Relaxed structures from a DFT study of the reaction SiH2CH3* → SiH* + CH4(g) (elimination from an adsorbed fragment; the group's CH3 leaves with one of its own H atoms) at the two atoms of one dimer (Si-SiH2CH3 and Si-H) on otherwise H-covered Si(001)-2×1

They can include metastable forms and reference structures, such as a clean host or a free molecule. Learned potentials proposed many of the starting structures, and made any amorphous part.

A slab (H48Si113), relaxed in r2SCAN+rVV10 with the first 64 atoms held:
161
Lattice="15.3748 0 0 0 15.3748 0 0 0 25" pbc="T T F"
H 1.922 0.789 6
H 5.766 0.789 6
H 9.609 0.789 6
H 13.453 0.789 6
H 1.922 3.055 6
H 5.766 3.055 6
H 9.609 3.055 6
H 13.453 3.055 6
H 1.922 4.633 6
H 5.766 4.633 6
H 9.609 4.633 6
H 13.453 4.633 6
H 1.922 6.899 6
H 5.766 6.899 6
H 9.609 6.899 6
H 13.453 6.899 6
H 1.922 8.476 6
H 5.766 8.476 6
H 9.609 8.476 6
H 13.453 8.476 6
H 1.922 10.742 6
H 5.766 10.742 6
H 9.609 10.742 6
H 13.453 10.742 6
H 1.922 12.32 6
H 5.766 12.32 6
H 9.609 12.32 6
H 13.453 12.32 6
H 1.922 14.586 6
H 5.766 14.586 6
H 9.609 14.586 6
H 13.453 14.586 6
Si 1.922 1.922 6.968
Si 5.766 1.922 6.968
Si 9.609 1.922 6.968
Si 13.453 1.922 6.968
Si 1.922 5.766 6.968
Si 5.766 5.766 6.968
Si 9.609 5.766 6.968
Si 13.453 5.766 6.968
Si 1.922 9.609 6.968
Si 5.766 9.609 6.968
Si 9.609 9.609 6.968
Si 13.453 9.609 6.968
Si 1.922 13.453 6.968
Si 5.766 13.453 6.968
Si 9.609 13.453 6.968
Si 13.453 13.453 6.968
Si 0 1.922 8.327
Si 3.844 1.922 8.327
Si 7.687 1.922 8.327
Si 11.531 1.922 8.327
Si 0 5.766 8.327
Si 3.844 5.766 8.327
Si 7.687 5.766 8.327
Si 11.531 5.766 8.327
Si 0 9.609 8.327
Si 3.844 9.609 8.327
Si 7.687 9.609 8.327
Si 11.531 9.609 8.327
Si 0 13.453 8.327
Si 3.844 13.453 8.327
Si 7.687 13.453 8.327
Si 11.531 13.453 8.327
Si 7.655 -0.001 9.681
Si 15.345 0 9.683
Si 3.87 3.843 9.682
Si 7.654 3.847 9.688
Si 15.338 3.844 9.685
Si 11.549 3.853 9.697
Si 3.874 7.686 9.684
Si 7.655 7.685 9.688
Si 11.556 7.68 9.693
Si 15.341 7.686 9.685
Si 3.879 11.531 9.682
Si 7.657 11.531 9.682
Si 11.574 11.534 9.676
Si 15.35 11.533 9.68
Si 3.875 15.373 9.68
Si 11.572 15.372 9.678
Si 9.621 11.541 10.942
Si 9.618 15.372 10.942
Si 1.924 0 10.958
Si 1.918 3.845 10.96
Si 9.593 3.873 10.992
Si 1.921 7.684 10.961
Si 9.601 7.678 10.98
Si 1.927 11.53 10.959
Si 13.457 0.001 11.124
Si 5.758 3.841 11.119
Si 13.448 3.845 11.127
Si 5.762 7.678 11.124
Si 13.452 7.684 11.128
Si 5.767 11.527 11.123
Si 13.463 11.538 11.115
Si 5.762 15.367 11.117
Si 1.924 1.922 12.274
Si 9.624 1.915 12.251
Si 1.923 5.764 12.281
Si 1.93 9.608 12.275
Si 9.632 9.624 12.252
Si 1.925 13.452 12.273
Si 9.615 13.456 12.265
Si 9.59 5.788 12.361
Si 5.756 1.914 12.51
Si 13.457 1.922 12.526
Si 5.749 5.756 12.528
Si 13.452 5.762 12.535
Si 5.757 9.601 12.519
Si 13.472 9.62 12.511
Si 5.766 13.448 12.524
Si 13.459 13.454 12.524
Si 7.8 1.886 13.711
Si 7.809 9.614 13.714
Si 11.449 9.632 13.744
Si 0.112 1.922 13.768
Si 3.736 1.922 13.768
Si 11.425 1.922 13.761
Si 0.109 5.764 13.772
Si 3.732 5.766 13.782
Si 11.433 5.771 13.805
Si 0.116 9.611 13.763
Si 3.737 9.604 13.776
Si 7.801 13.442 13.757
Si 0.113 13.452 13.767
Si 3.738 13.451 13.767
Si 11.426 13.459 13.76
Si 7.718 5.738 13.864
Si 0.721 -0.001 14.986
Si 3.129 -0.001 14.986
Si 10.813 0.002 14.981
Si 0.721 3.842 14.99
Si 3.13 3.841 14.995
Si 8.405 3.752 14.994
Si 10.813 3.831 15
Si 0.714 7.69 14.985
Si 3.123 7.686 15.001
Si 10.879 7.731 14.994
Si 8.489 7.817 15.043
Si 0.722 11.531 14.986
Si 3.13 11.531 14.989
Si 8.414 11.518 14.969
Si 10.821 11.537 14.977
Si 8.405 15.366 14.97
Si 7.087 6.475 16.223
H 3.664 -0.001 16.38
H 7.859 0.013 16.359
H 11.345 0.001 16.376
H 7.874 3.546 16.367
H 0.182 3.839 16.383
H 3.664 3.835 16.389
H 11.336 3.806 16.398
H 0.171 7.694 16.376
H 3.64 7.694 16.399
H 11.423 7.75 16.384
H 0.185 11.529 16.379
H 3.665 11.534 16.382
H 7.871 11.503 16.36
H 11.354 11.531 16.372
H 0.186 15.372 16.38
H 8.27 5.822 16.919
